Relaxed point defects in HgAl2TeSe3 (P1)

Each is one defect in a periodic cell, named by the atoms that it adds and removes. Nearby atoms may have rearranged, and its site needn't be the most stable one. Unless it was free, the lattice is the bulk crystal's, which may come from another functional.

One Se vacancy (Al14Hg7Se20Te7, charge +2), loosely relaxed in r2SCAN+rVV10:
48
Lattice="3.0064 8.836 5.5203 -8.8909 2.8453 5.61 -0.1784 -5.8047 10.9995" pbc="T T T"
Al -0.047 2.99 2.802
Se -1.357 1.366 3.995
Se 1.373 4.557 3.962
Al 0.06 0.083 5.435
Hg -2.859 2.979 5.472
Al 0.113 5.92 5.483
Se 1.384 7.224 7.041
Te -1.327 -1.378 7.11
Se -4.484 1.489 7.121
Te -7.194 4.326 7.162
Te -1.162 4.37 7.222
Al -3.391 5.361 7.927
Al -3.116 -0.007 8.437
Se -1.643 1.549 9.515
Se 1.606 4.224 9.469
Se -4.441 -1.639 9.573
Se -7.582 1.489 9.593
Se -4.303 10.087 9.585
Se -4.433 4.216 9.67
Al -3.044 -2.94 11.034
Al -2.922 2.902 10.998
Hg -6.001 -0.06 11.138
Hg -0.079 -0.01 11.055
Hg -6.007 5.934 11.144
Hg 0.339 5.509 11.374
Al -3.23 9.346 11.498
Se -1.76 -1.532 12.491
Se -1.678 4.305 12.521
Se -7.662 -1.622 12.556
Te 1.627 1.498 12.603
Se -7.553 4.269 12.564
Te -4.274 1.419 12.669
Te -4.156 7.284 12.712
Al -6.132 -2.918 13.873
Al -6.046 2.923 13.871
Al -0.174 2.95 13.858
Al -5.981 8.764 13.975
Se -4.732 -1.356 15.043
Se -7.429 1.331 15.027
Se -1.507 1.336 15.032
Se -4.603 4.455 15.042
Se 1.218 4.548 15.001
Al -6.067 0.043 16.475
Hg -3.016 2.948 16.565
Hg 2.744 3.051 16.556
Al -5.858 5.804 16.558
Se -4.739 1.356 18.018
Te -1.366 4.346 18.253

One Se vacancy (Al14Hg7Se20Te7, charge -2), relaxed in r2SCAN+rVV10:
48
Lattice="3.0064 8.836 5.5203 -8.8909 2.8453 5.61 -0.1784 -5.8047 10.9995" pbc="T T T"
Al -0.009 2.969 2.891
Se -1.333 1.427 4.14
Se 1.386 4.496 4.11
Al -0.002 -0.034 5.504
Al 0.106 5.89 5.585
Hg -8.831 2.856 5.701
Hg -2.979 2.955 5.85
Se -4.627 0.996 6.677
Te -1.408 -1.654 6.95
Se 1.432 7.249 7.062
Te -7.111 4.336 7.269
Te -1.352 4.62 7.329
Al -3.115 -0.139 8.191
Al -2.88 6.346 8.907
Se -1.829 1.496 9.445
Se -4.408 -1.671 9.566
Se -7.543 1.523 9.578
Se 1.652 4.348 9.554
Se -4.237 4.41 9.641
Se -4.343 10.187 9.568
Hg -0.544 6.36 10.382
Al -2.987 8.422 10.571
Al -3.006 -2.957 11.028
Hg -0.144 0.085 10.96
Al -2.937 2.97 11.038
Hg -5.994 -0.067 11.09
Hg -5.957 5.71 11.298
Se -7.62 -1.644 12.541
Se -1.698 -1.575 12.491
Se -1.562 4.253 12.458
Te 1.617 1.464 12.585
Te -4.298 1.419 12.667
Se -7.635 4.169 12.657
Te -4.184 7.289 12.672
Al -0.162 2.96 13.825
Al -6.127 -2.906 13.921
Al -6.068 2.88 13.936
Al -5.929 8.741 13.963
Se 1.253 4.503 15.046
Se -4.712 -1.376 15.109
Se -7.406 1.275 15.11
Se -1.441 1.362 15.093
Se -4.625 4.425 15.079
Al -5.903 5.847 16.536
Al -5.953 0.055 16.589
Hg -3.094 2.871 16.647
Se -4.701 1.388 18.113
Te -1.364 4.375 18.245

One Se vacancy (Al14Hg7Se20Te7, charge +1, atomic moments summing to 0.6 μB), loosely relaxed in r2SCAN+rVV10:
48
Lattice="3.0064 8.836 5.5203 -8.8909 2.8453 5.61 -0.1784 -5.8047 10.9995" pbc="T T T"
Hg -0.055 0.045 0.062
Al -0.031 3.018 2.831
Se 1.406 4.59 3.962
Se -1.403 1.546 4.139
Al 0.012 0.14 5.452
Al 0.148 5.928 5.52
Hg -2.918 3.228 5.711
Se 1.43 7.278 7.043
Te -1.344 -1.381 7.105
Se -4.538 1.36 7.111
Te -7.169 4.361 7.149
Te -0.944 4.603 7.462
Al -3.475 5.051 7.61
Al -3.164 -0.059 8.449
Se -1.684 1.536 9.478
Se 1.673 4.22 9.513
Se -4.471 -1.677 9.619
Se -7.619 1.53 9.614
Se -4.443 4.166 9.611
Se -4.314 10.085 9.573
Hg -0.095 0.007 11.011
Al -2.944 2.915 10.96
Al -3.047 -2.969 11.054
Hg -6.027 -0.027 11.148
Hg -5.972 5.878 11.063
Hg 0.336 5.501 11.369
Al -3.269 9.273 11.473
Se -1.742 -1.541 12.471
Se -1.674 4.284 12.505
Se -7.666 -1.64 12.554
Te 1.62 1.482 12.584
Se -7.541 4.284 12.566
Te -4.258 1.428 12.658
Te -4.201 7.248 12.72
Al -6.131 -2.93 13.862
Al -6.041 2.928 13.853
Al -0.166 2.941 13.852
Al -5.976 8.78 13.981
Se -4.775 -1.299 14.912
Se -1.475 1.327 15.044
Se -7.451 1.355 14.991
Se 1.215 4.545 14.997
Se -4.574 4.416 15.051
Al -6.06 0.063 16.41
Hg -3.02 2.88 16.624
Al -5.818 5.77 16.565
Se -4.713 1.279 17.989
Te -1.354 4.312 18.273

One Se vacancy (Al14Hg7Se20Te7, charge -1, atomic moments summing to 0.5 μB), loosely relaxed in r2SCAN+rVV10:
48
Lattice="3.0064 8.836 5.5203 -8.8909 2.8453 5.61 -0.1784 -5.8047 10.9995" pbc="T T T"
Al -0.015 2.971 2.865
Se -1.337 1.418 4.115
Se 1.379 4.505 4.079
Al -0.004 -0.046 5.472
Al 0.107 5.922 5.545
Hg -8.801 2.827 5.654
Hg -2.963 2.937 5.784
Se -4.631 1.062 6.782
Te -1.502 -1.668 6.871
Se 1.444 7.256 7.031
Te -7.116 4.315 7.265
Te -1.304 4.566 7.286
Al -3.112 -0.123 8.249
Al -2.903 6.183 8.782
Se -1.786 1.49 9.459
Se -4.408 -1.671 9.583
Se -7.536 1.502 9.571
Se -4.275 4.354 9.621
Se 1.602 4.412 9.583
Se -4.262 10.09 9.572
Hg -0.67 6.477 10.467
Al -2.889 8.452 10.73
Al -2.988 -2.955 11.031
Hg -0.122 0.066 11.004
Al -2.936 2.949 11.031
Hg -6.004 -0.079 11.118
Hg -6.016 5.705 11.255
Se -1.569 4.293 12.416
Se -1.711 -1.556 12.503
Se -7.619 -1.651 12.578
Te 1.623 1.486 12.601
Te -4.294 1.418 12.674
Se -7.659 4.145 12.652
Te -4.207 7.227 12.668
Al -0.15 3.008 13.809
Al -6.101 -2.933 13.921
Al -6.066 2.883 13.937
Al -5.938 8.742 13.947
Se 1.283 4.524 15.037
Se -4.703 -1.381 15.126
Se -7.385 1.281 15.138
Se -1.448 1.411 15.073
Se -4.66 4.46 15.085
Al -5.942 0.042 16.619
Hg -3.086 2.937 16.63
Al -5.936 5.886 16.551
Se -4.666 1.404 18.146
Te -1.329 4.361 18.248

One Se vacancy (Al14Hg7Se20Te7, charge -3, atomic moments summing to 0.6 μB), relaxed in r2SCAN+rVV10:
48
Lattice="3.0064 8.836 5.5203 -8.8909 2.8453 5.61 -0.1784 -5.8047 10.9995" pbc="T T T"
Al 0.018 2.935 2.882
Se -1.284 1.354 4.072
Se 1.356 4.505 4.11
Al 0.005 -0.051 5.489
Al 0.09 5.905 5.6
Hg -8.801 2.825 5.726
Hg -2.964 2.964 5.834
Se -4.678 0.931 6.744
Te -1.367 -1.645 6.988
Se 1.441 7.247 7.062
Te -7.06 4.35 7.244
Te -1.33 4.745 7.398
Al -3.125 -0.161 8.195
Al -2.906 6.394 8.873
Se -1.856 1.503 9.44
Se -4.39 -1.71 9.586
Se -7.54 1.502 9.571
Se -4.237 4.432 9.628
Se 1.631 4.365 9.59
Se -4.293 10.159 9.586
Hg -0.582 6.459 10.452
Al -2.932 8.383 10.614
Hg -0.155 0.095 10.945
Al -2.985 -2.979 11.045
Al -2.951 2.99 11.019
Hg -5.989 -0.083 11.072
Hg -5.981 5.714 11.295
Se -1.553 4.245 12.446
Se -7.623 -1.669 12.531
Se -1.679 -1.599 12.501
Te 1.617 1.459 12.594
Te -4.3 1.44 12.652
Se -7.658 4.16 12.654
Te -4.2 7.265 12.675
Al -0.156 2.964 13.827
Al -6.126 -2.899 13.93
Al -6.088 2.875 13.923
Al -5.938 8.722 13.964
Se -4.735 -1.306 15.013
Se -7.434 1.281 15.097
Se -1.445 1.375 15.091
Se -4.646 4.412 15.075
Se 1.265 4.49 15.05
Al -5.954 0.06 16.537
Al -5.917 5.839 16.533
Hg -3.085 2.882 16.67
Se -4.741 1.405 18.077
Te -1.35 4.371 18.265

One Te vacancy (Al14Hg7Se21Te6, charge +2), relaxed in r2SCAN+rVV10:
48
Lattice="3.0064 8.836 5.5203 -8.8909 2.8453 5.61 -0.1784 -5.8047 10.9995" pbc="T T T"
Al -0.488 3.241 3.237
Se -1.407 1.245 3.996
Se 1.327 4.47 4.038
Al 0.06 0.008 5.483
Al 0.049 5.891 5.546
Hg -2.94 2.746 5.749
Te -1.302 -1.502 7.132
Se -4.63 1.281 7.106
Se 1.329 7.246 7.079
Te -1.253 4.346 7.197
Al -3.075 -0.042 8.393
Al -3.04 5.824 8.41
Se -1.684 1.545 9.546
Se -7.559 1.566 9.521
Se -4.423 4.205 9.516
Se 1.577 4.327 9.531
Se -4.428 -1.647 9.56
Se -1.612 7.378 9.559
Se -4.173 10.129 9.622
Al -3.06 -2.942 11.03
Hg -0.018 0.119 11.047
Al -2.977 2.958 11.002
Hg -6.002 -0.025 11.055
Hg -0.019 5.844 11.098
Al -2.842 8.753 11.082
Hg -5.903 5.71 11.175
Se -1.715 -1.522 12.432
Se -1.711 4.325 12.521
Se -7.643 -1.562 12.562
Se -7.639 4.275 12.606
Te -4.323 1.455 12.671
Te 1.644 1.524 12.68
Te -4.243 7.276 12.699
Al -6.121 -2.867 13.84
Al -0.192 3.02 13.832
Al -6.095 2.96 13.875
Al -5.967 8.776 13.968
Se 1.272 4.55 15.039
Se -4.59 -1.469 15.076
Se -7.374 1.293 15.097
Se -1.492 1.396 15.076
Se -4.678 4.49 15.085
Al -5.532 0.342 16.181
Hg 2.551 2.575 16.213
Hg -3.091 2.993 16.585
Al -5.919 5.888 16.598
Se -4.768 1.371 18.117
Te -1.373 4.386 18.216

One Te vacancy (Al14Hg7Se21Te6, charge -2), relaxed in r2SCAN+rVV10:
48
Lattice="3.0064 8.836 5.5203 -8.8909 2.8453 5.61 -0.1784 -5.8047 10.9995" pbc="T T T"
Al 0.507 2.754 2.181
Se -1.069 1.446 3.821
Se 1.375 4.45 3.916
Hg -2.851 2.901 5.274
Al 0.05 0.057 5.378
Al 0.147 5.824 5.454
Hg -8.42 3.31 6.354
Se -4.532 1.312 6.88
Se 1.373 7.179 6.95
Te -1.309 -1.465 7.063
Te -1.296 4.347 7.075
Al -3.117 0.006 8.28
Al -3.049 5.824 8.36
Se -4.419 -1.564 9.543
Se -7.597 1.456 9.519
Se -1.749 1.583 9.48
Se -4.438 4.221 9.516
Se 1.563 4.28 9.524
Se -1.656 7.374 9.558
Se -4.415 10.189 9.775
Al -3.001 -2.911 10.94
Hg -0.155 0.069 10.983
Al -3.049 2.921 10.984
Al -2.946 8.804 11.01
Hg -6.071 -0.068 11.12
Hg -0.041 5.845 11.076
Hg -5.986 5.87 11.092
Se -1.575 -1.689 12.427
Se -1.722 4.255 12.476
Se -7.707 -1.621 12.58
Te 1.556 1.497 12.623
Se -7.525 4.164 12.565
Te -4.299 1.359 12.695
Te -4.223 7.244 12.714
Al -0.2 2.999 13.883
Al -6.054 8.744 13.872
Al -6.063 2.864 13.97
Al -6.265 -2.887 14.069
Se -1.502 1.357 15.067
Se 1.205 4.462 15.066
Se -7.427 1.309 15.164
Se -4.654 4.405 15.157
Se -5.101 -1.321 15.465
Al -5.948 5.826 16.594
Hg -2.976 2.878 16.761
Al -6.454 0.091 17.088
Se -4.717 1.429 18.165
Te -1.406 4.59 18.265

One Te vacancy (Al14Hg7Se21Te6, charge +1, atomic moments summing to 0.6 μB), relaxed in r2SCAN+rVV10:
48
Lattice="3.0064 8.836 5.5203 -8.8909 2.8453 5.61 -0.1784 -5.8047 10.9995" pbc="T T T"
Al -0.515 3.257 3.216
Se -1.405 1.251 3.984
Se 1.293 4.471 4.056
Al 0.056 0.026 5.481
Al 0.074 5.932 5.593
Hg -2.922 2.728 5.761
Te -1.305 -1.474 7.131
Se -4.639 1.279 7.098
Te -1.249 4.342 7.199
Se 1.277 7.221 7.208
Al -3.097 -0.031 8.394
Al -3.027 5.815 8.416
Se -7.566 1.575 9.531
Se -1.717 1.566 9.525
Se -4.441 4.218 9.517
Se -4.481 -1.59 9.574
Se 1.61 4.289 9.583
Se -1.576 7.335 9.571
Se -4.057 10.095 9.589
Al -3.065 -2.895 10.983
Hg 0.03 0.164 10.988
Al -2.99 2.969 10.992
Hg -6.042 -0.005 11.088
Hg 0.002 5.81 11.114
Al -2.812 8.739 11.056
Hg -5.908 5.747 11.176
Se -1.698 -1.502 12.398
Se -1.725 4.318 12.516
Se -7.616 -1.581 12.617
Se -7.626 4.276 12.609
Te -4.314 1.467 12.672
Te 1.622 1.522 12.733
Te -4.251 7.298 12.701
Al -6.058 -2.898 13.853
Al -6.08 2.964 13.884
Al -0.195 3.065 13.882
Al -5.99 8.774 13.997
Se 1.217 4.675 14.968
Se -4.538 -1.467 15.069
Se -7.336 1.27 15.079
Se -1.491 1.403 15.101
Se -4.68 4.486 15.123
Hg 2.274 2.281 15.902
Al -5.493 0.335 16.168
Hg -3.072 2.999 16.617
Al -5.901 5.871 16.668
Se -4.758 1.36 18.119
Te -1.31 4.399 18.182

One Te vacancy (Al14Hg7Se21Te6, charge -1, atomic moments summing to 0.5 μB), loosely relaxed in r2SCAN+rVV10:
48
Lattice="3.0064 8.836 5.5203 -8.8909 2.8453 5.61 -0.1784 -5.8047 10.9995" pbc="T T T"
Al -0.201 2.647 2.729
Se 1.208 4.259 3.875
Se -1.541 1.171 4.056
Al 0.114 5.826 5.426
Al -0.033 -0.038 5.457
Hg -2.999 2.857 5.621
Hg -7.615 4.149 6.582
Se 1.5 7.206 6.724
Te -1.332 -1.575 7.147
Se -4.606 1.281 7.082
Te -1.264 4.366 7.135
Al -3.08 -0.041 8.374
Al -3.053 5.84 8.363
Se -4.458 -1.625 9.529
Se -7.669 1.518 9.472
Se -4.391 4.212 9.516
Se 1.537 4.333 9.533
Se -1.668 1.49 9.571
Se -1.732 7.461 9.555
Se -4.317 10.627 10.075
Al -3.077 -2.991 10.939
Hg -6.087 -0.033 11.008
Al -2.968 2.933 10.982
Hg -5.979 5.81 11.071
Hg -0.117 5.898 11.067
Al -2.993 8.897 11.056
Hg -0.058 -0.045 11.156
Se -1.781 -1.652 12.468
Se -7.653 -1.607 12.543
Se -7.621 4.198 12.535
Se -1.677 4.251 12.52
Te -4.358 1.433 12.605
Te 1.656 1.483 12.683
Te -4.269 7.252 12.667
Al -6.104 8.77 13.815
Al -6.144 -2.89 13.943
Al -6.108 2.915 13.884
Al -0.128 2.996 13.919
Se -4.558 -1.346 14.935
Se -1.51 1.315 14.983
Se -7.382 1.285 15.102
Se -4.704 4.453 15.082
Se 1.266 4.404 15.192
Al -5.927 -0.099 16.441
Hg -3.099 2.833 16.567
Al -5.956 5.863 16.585
Se -4.793 1.292 18.044
Te -1.479 4.387 18.158

One Te vacancy (Al14Hg7Se21Te6, charge -3, atomic moments summing to 0.6 μB), relaxed in r2SCAN+rVV10:
48
Lattice="3.0064 8.836 5.5203 -8.8909 2.8453 5.61 -0.1784 -5.8047 10.9995" pbc="T T T"
Al 0.583 2.792 2.215
Se -0.848 1.39 3.708
Se 1.387 4.524 3.953
Hg -2.878 2.803 5.06
Al 0.127 0.039 5.352
Al 0.134 5.839 5.518
Hg -8.315 3.383 6.233
Se 1.42 7.215 6.949
Te -1.318 -1.435 7.031
Se -4.597 1.294 6.958
Te -1.344 4.334 7.056
Al -3.152 -0.006 8.286
Al -3.059 5.818 8.325
Se -7.546 1.394 9.536
Se -1.792 1.591 9.471
Se -4.454 4.229 9.513
Se 1.553 4.283 9.512
Se -4.388 -1.617 9.572
Se -1.687 7.364 9.567
Se -4.405 10.117 9.74
Al -2.973 -2.93 10.996
Hg -0.203 0.098 10.992
Al -3.08 2.923 10.986
Hg -0.05 5.854 11.049
Al -2.944 8.797 11.047
Hg -6.039 -0.127 11.128
Hg -5.985 5.892 11.075
Se -1.553 -1.693 12.465
Se -1.728 4.251 12.465
Se -7.717 -1.645 12.59
Te 1.544 1.513 12.627
Se -7.522 4.172 12.564
Te -4.311 1.363 12.72
Te -4.223 7.221 12.731
Al -0.212 3.004 13.892
Al -6.047 8.743 13.87
Al -6.083 2.874 13.982
Al -6.284 -2.886 14.11
Se -1.492 1.372 15.095
Se 1.198 4.466 15.069
Se -7.489 1.36 15.166
Se -4.668 4.403 15.168
Se -5.208 -1.27 15.482
Al -5.962 5.832 16.59
Hg -2.96 2.903 16.812
Al -6.51 0.099 17.058
Se -4.748 1.422 18.149
Te -1.383 4.601 18.338

One Hg vacancy (Al14Hg6Se21Te7, charge -1, atomic moments summing to 0.6 μB), relaxed in r2SCAN+rVV10:
48
Lattice="3.0064 8.836 5.5203 -8.8909 2.8453 5.61 -0.1784 -5.8047 10.9995" pbc="T T T"
Al -0.089 2.825 2.723
Se 1.291 4.385 3.94
Se -1.407 1.268 4.005
Al 0.007 -0.004 5.458
Al 0.147 5.898 5.493
Hg -2.946 2.879 5.576
Se 1.54 7.258 6.791
Se -4.563 1.292 7.039
Te -7.256 4.127 6.984
Te -1.317 -1.521 7.141
Te -1.251 4.391 7.141
Al -3.072 -0.016 8.379
Al -3.04 5.853 8.378
Se -4.376 4.234 9.55
Se 1.557 4.328 9.534
Se -4.436 -1.597 9.557
Se -7.633 1.464 9.557
Se -1.667 1.535 9.566
Se -1.684 7.453 9.554
Se -4.334 10.517 9.973
Al -3.03 -2.949 10.957
Al -2.955 2.951 11.014
Al -2.954 8.882 11.037
Hg -6.036 -0.041 11.091
Hg -5.955 5.832 11.122
Hg -0.071 5.897 11.07
Hg -0.071 0.032 11.163
Se -1.775 -1.575 12.496
Se -1.652 4.28 12.532
Se -7.651 -1.591 12.577
Se -7.594 4.217 12.562
Te -4.321 1.456 12.668
Te 1.659 1.523 12.7
Te -4.218 7.273 12.695
Al -6.069 8.777 13.847
Al -6.085 2.936 13.924
Al -6.141 -2.874 13.959
Al -0.104 3.047 13.955
Se -4.645 -1.304 15.035
Se -1.474 1.366 15.033
Se -7.403 1.333 15.132
Se -4.674 4.477 15.111
Se 1.307 4.448 15.208
Al -5.994 -0.006 16.538
Hg -3.06 2.886 16.607
Al -5.937 5.883 16.603
Se -4.755 1.36 18.084
Te -1.43 4.445 18.193

One Al vacancy (Al13Hg7Se21Te7, charge -3), loosely relaxed in r2SCAN+rVV10:
48
Lattice="3.0064 8.836 5.5203 -8.8909 2.8453 5.61 -0.1784 -5.8047 10.9995" pbc="T T T"
Al -0.057 2.857 2.783
Se 1.296 4.504 3.981
Se -1.421 1.341 4.068
Hg -3.06 3.151 5.362
Al 0.023 0.068 5.463
Al 0.06 5.875 5.496
Hg -8.687 2.836 5.825
Se -4.544 1.322 7.002
Se 1.391 7.214 6.984
Te -7.111 4.582 7.075
Te -1.255 -1.48 7.179
Te -1.26 4.348 7.154
Al -3.037 5.918 8.348
Al -3.081 0.025 8.359
Se 1.567 4.345 9.544
Se -4.406 -1.587 9.557
Se -7.595 1.5 9.59
Se -1.682 1.533 9.584
Se -4.314 4.258 9.583
Se -1.59 7.4 9.599
Se -4.299 10.039 9.593
Hg 0.001 -0.227 10.934
Al -3.012 -2.916 10.991
Al -2.963 2.937 11.033
Hg -5.936 5.853 11.031
Al -2.864 8.825 11.054
Hg -6.035 -0.061 11.176
Hg -0.009 5.921 11.157
Se -1.786 -1.547 12.525
Se -7.553 4.288 12.524
Se -1.661 4.285 12.54
Se -7.652 -1.686 12.554
Te 1.555 1.495 12.578
Te -4.317 1.46 12.7
Te -4.232 7.29 12.698
Al -6.091 -2.969 13.925
Al -6.141 2.94 13.944
Al -0.151 2.977 13.89
Al -6 8.778 13.94
Se -4.989 -1.33 15.107
Se -7.273 1.287 15.079
Se -1.497 1.421 15.101
Se -4.653 4.475 15.085
Se 1.265 4.499 15.067
Al -5.937 5.83 16.564
Hg -3.296 2.812 16.849
Se -4.804 1.155 18.037
Te -1.392 4.387 18.103

One Al vacancy (Al13Hg7Se21Te7, charge -2, atomic moments summing to 0.6 μB), relaxed in r2SCAN+rVV10:
48
Lattice="3.0064 8.836 5.5203 -8.8909 2.8453 5.61 -0.1784 -5.8047 10.9995" pbc="T T T"
Al 0.03 2.938 2.735
Se -1.328 1.382 3.986
Se 1.369 4.528 3.974
Hg -3.041 3.118 5.322
Al 0.031 0.076 5.456
Al 0.075 5.876 5.485
Hg -8.754 2.836 5.739
Se -4.524 1.311 6.956
Se 1.395 7.234 6.977
Te -1.266 -1.477 7.147
Te -1.269 4.345 7.12
Te -6.982 4.395 7.1
Se -4.655 6.978 7.118
Al -3.08 0.018 8.343
Al -3.038 5.89 8.365
Se 1.573 4.359 9.523
Se -4.399 -1.59 9.554
Se -7.579 1.529 9.567
Se -1.706 1.559 9.561
Se -4.314 4.238 9.618
Se -1.585 7.393 9.571
Se -4.325 10.029 9.587
Hg -0.002 -0.097 10.893
Al -3.013 -2.907 11.006
Al -2.865 8.804 11.032
Al -2.969 2.912 11.073
Hg -5.925 5.83 11.085
Hg -0.019 5.908 11.14
Hg -6.018 -0.055 11.151
Se -7.663 -1.657 12.536
Se -1.727 -1.537 12.499
Se -7.552 4.266 12.549
Se -1.667 4.293 12.549
Te 1.556 1.515 12.59
Te -4.326 1.422 12.741
Te -4.213 7.29 12.709
Al -6.149 -2.964 13.921
Al -0.159 2.987 13.895
Al -5.985 8.791 13.924
Al -6.158 2.898 13.982
Se -7.333 1.267 15.123
Se -1.498 1.433 15.12
Se -4.667 4.452 15.095
Se 1.271 4.523 15.065
Se -5.172 -1.357 15.315
Al -5.946 5.843 16.554
Hg -3.327 2.798 16.839
Te -1.413 4.412 18.125

One interstitial Se atom (Al14Hg7Se22Te7, charge -2), loosely relaxed in r2SCAN+rVV10:
50
Lattice="3.0064 8.836 5.5203 -8.8909 2.8453 5.61 -0.1784 -5.8047 10.9995" pbc="T T T"
Al -0.208 2.89 2.877
Se -1.526 1.272 4.073
Se 0.862 4.54 4.216
Al -0.048 0.031 5.473
Al -0.557 5.867 5.663
Hg 2.804 8.734 5.726
Hg -2.934 2.878 5.803
Se 1.08 7.169 7.012
Te -1.361 -1.496 7.14
Se -4.699 1.242 7.09
Te -7.336 4.294 7.203
Te -1.227 4.054 7.582
Se -5.346 7.047 7.921
Al -3.262 5.846 8.342
Al -3.181 -0.064 8.389
Se -4.539 -1.657 9.549
Se -1.774 7.435 9.501
Se -7.718 1.473 9.562
Se 1.545 4.345 9.56
Se -4.395 10.13 9.64
Se -1.757 1.371 9.681
Se -4.427 4.147 9.714
Al -3.067 -2.88 10.987
Hg -6.144 5.865 10.956
Hg -0.106 6.045 10.964
Al -2.978 8.815 11.026
Hg -6.033 0.05 11.096
Al -2.974 2.892 11.094
Hg -0.037 -0.075 11.189
Se -1.625 4.376 12.417
Se -7.639 -1.592 12.544
Se -1.835 -1.535 12.536
Te 1.739 1.555 12.544
Se -7.611 4.169 12.591
Te -4.41 7.323 12.601
Te -4.29 1.349 12.787
Al 0.065 3.226 13.666
Al -6.22 -2.944 13.946
Al -6.083 2.891 13.92
Al -6.164 8.798 13.862
Se -1.218 1.644 14.729
Se -4.671 4.586 14.897
Se 1.356 4.698 15.037
Se -4.845 -1.51 15.247
Se -7.271 1.296 15.248
Hg -2.951 3.18 16.262
Al -5.856 5.902 16.509
Al -5.826 0.116 16.83
Se -3.109 0.671 17.003
Te -1.414 4.465 18.163

One interstitial Se atom (Al14Hg7Se22Te7, charge -1, atomic moments summing to 0.6 μB), loosely relaxed in r2SCAN+rVV10:
50
Lattice="3.0064 8.836 5.5203 -8.8909 2.8453 5.61 -0.1784 -5.8047 10.9995" pbc="T T T"
Al -0.133 2.863 2.866
Se -1.491 1.27 4.049
Se 1.091 4.414 4.211
Al -0.055 0.003 5.472
Hg -3.009 2.915 5.613
Al -0.221 5.877 5.605
Hg 2.917 8.75 5.64
Se -4.661 1.277 7.048
Se 1.21 7.224 7.024
Te -1.378 -1.515 7.133
Te -7.26 4.246 7.218
Te -1.311 4.21 7.353
Se -5.354 7.127 7.957
Al -3.151 -0.025 8.369
Al -3.278 5.875 8.359
Se 1.481 4.341 9.516
Se -1.751 7.403 9.504
Se -4.474 -1.626 9.571
Se -7.682 1.463 9.588
Se -1.729 1.478 9.603
Se -4.376 10.095 9.606
Se -4.404 4.14 9.695
Al -3.017 -2.86 11.015
Hg -0.138 5.956 11.02
Al -2.949 8.814 11.02
Hg -6.03 0.002 11.111
Hg -0.093 -0.01 11.135
Al -2.974 2.884 11.105
Hg -6.023 5.712 11.161
Se -7.671 -1.616 12.515
Se -1.657 4.313 12.519
Se -1.773 -1.533 12.569
Te 1.679 1.546 12.57
Se -7.663 4.151 12.631
Te -4.333 7.327 12.651
Te -4.308 1.353 12.781
Al 0.004 3.122 13.783
Al -6.232 -2.967 13.892
Al -6.125 2.851 13.937
Al -6.113 8.782 13.902
Se -1.308 1.531 14.904
Se -4.758 4.595 14.894
Se 1.334 4.646 15.053
Se -4.917 -1.483 15.154
Se -7.364 1.285 15.244
Hg -3.011 3.362 16.339
Al -5.949 5.911 16.508
Al -5.913 0.125 16.804
Se -3.543 0.864 16.965
Te -1.358 4.456 18.184

One interstitial Te atom (Al14Hg7Se21Te8, charge -2), loosely relaxed in r2SCAN+rVV10:
50
Lattice="3.0064 8.836 5.5203 -8.8909 2.8453 5.61 -0.1784 -5.8047 10.9995" pbc="T T T"
Al -0.26 2.889 2.897
Se -1.556 1.275 4.099
Se 0.867 4.527 4.206
Al -0.053 0.043 5.48
Al -0.461 5.853 5.698
Hg 2.749 8.736 5.696
Hg -2.935 2.905 5.874
Se -2.775 6.359 5.991
Se -4.72 1.244 7.099
Se 1.098 7.183 7.055
Te -1.365 -1.477 7.154
Te -7.4 4.256 7.236
Te -1.117 3.972 7.62
Te -5.278 7.261 7.79
Al -3.108 5.781 8.329
Al -3.206 -0.068 8.397
Se -1.727 7.445 9.499
Se -4.565 -1.663 9.554
Se -7.702 1.485 9.582
Se 1.58 4.364 9.558
Se -1.785 1.341 9.711
Se -4.396 4.138 9.662
Se -4.384 10.163 9.681
Hg -6.091 5.87 10.891
Al -3.095 -2.876 11.001
Hg -0.073 6.051 10.969
Al -2.966 8.798 11.028
Hg -6.02 0.051 11.121
Al -2.98 2.892 11.095
Hg -0.04 -0.062 11.236
Se -1.662 4.422 12.397
Se -7.651 -1.584 12.543
Te 1.688 1.644 12.53
Se -1.862 -1.528 12.55
Se -7.571 4.185 12.552
Te -4.401 7.304 12.601
Te -4.282 1.353 12.803
Al 0.012 3.29 13.67
Al -6.225 -2.937 13.932
Al -6.1 2.882 13.91
Al -6.122 8.81 13.867
Se -1.169 1.648 14.726
Se -4.659 4.529 14.929
Se 1.342 4.733 15.042
Se -7.409 1.301 15.151
Se -4.868 -1.503 15.255
Hg -2.995 3.058 16.325
Al -5.835 5.9 16.492
Al -6.067 0.035 16.725
Te -1.442 4.447 18.159

One interstitial Te atom (Al14Hg7Se21Te8, charge -1, atomic moments summing to 0.6 μB), loosely relaxed in r2SCAN+rVV10:
50
Lattice="3.0064 8.836 5.5203 -8.8909 2.8453 5.61 -0.1784 -5.8047 10.9995" pbc="T T T"
Al -0.191 2.894 2.885
Se -1.517 1.291 4.074
Se 1.051 4.509 4.148
Al -0.057 0.033 5.476
Al -0.368 5.894 5.622
Hg 2.756 8.737 5.641
Hg -2.994 2.878 5.777
Se -2.785 6.375 6.122
Se 1.119 7.209 7.045
Se -4.719 1.263 7.099
Te -1.373 -1.47 7.158
Te -7.367 4.216 7.238
Te -1.096 3.94 7.46
Te -5.204 7.348 7.617
Al -3.186 -0.033 8.397
Al -3.041 5.734 8.409
Se 1.535 4.351 9.546
Se -1.708 7.424 9.539
Se -4.526 -1.636 9.57
Se -7.705 1.476 9.585
Se -4.42 4.162 9.641
Se -1.763 1.435 9.664
Se -4.374 10.157 9.683
Al -3.078 -2.86 11.027
Hg -6.065 5.807 11.044
Hg -0.071 5.994 11.027
Al -2.965 8.793 11.049
Hg -6.046 0.028 11.111
Al -3.002 2.91 11.095
Hg -0.07 -0.031 11.181
Se -7.672 -1.59 12.543
Te 1.626 1.659 12.541
Se -1.717 4.419 12.452
Se -1.819 -1.524 12.565
Se -7.591 4.161 12.583
Te -4.375 7.307 12.656
Te -4.302 1.351 12.775
Al -0.047 3.257 13.71
Al -6.229 -2.923 13.928
Al -6.108 2.853 13.927
Al -6.135 8.804 13.884
Se -1.269 1.603 14.758
Se -4.692 4.507 14.96
Se -7.476 1.283 15.119
Se 1.311 4.707 15.05
Se -4.863 -1.454 15.214
Hg -3.003 3.112 16.397
Al -5.877 5.903 16.501
Al -6.157 -0.004 16.673
Te -1.415 4.464 18.199
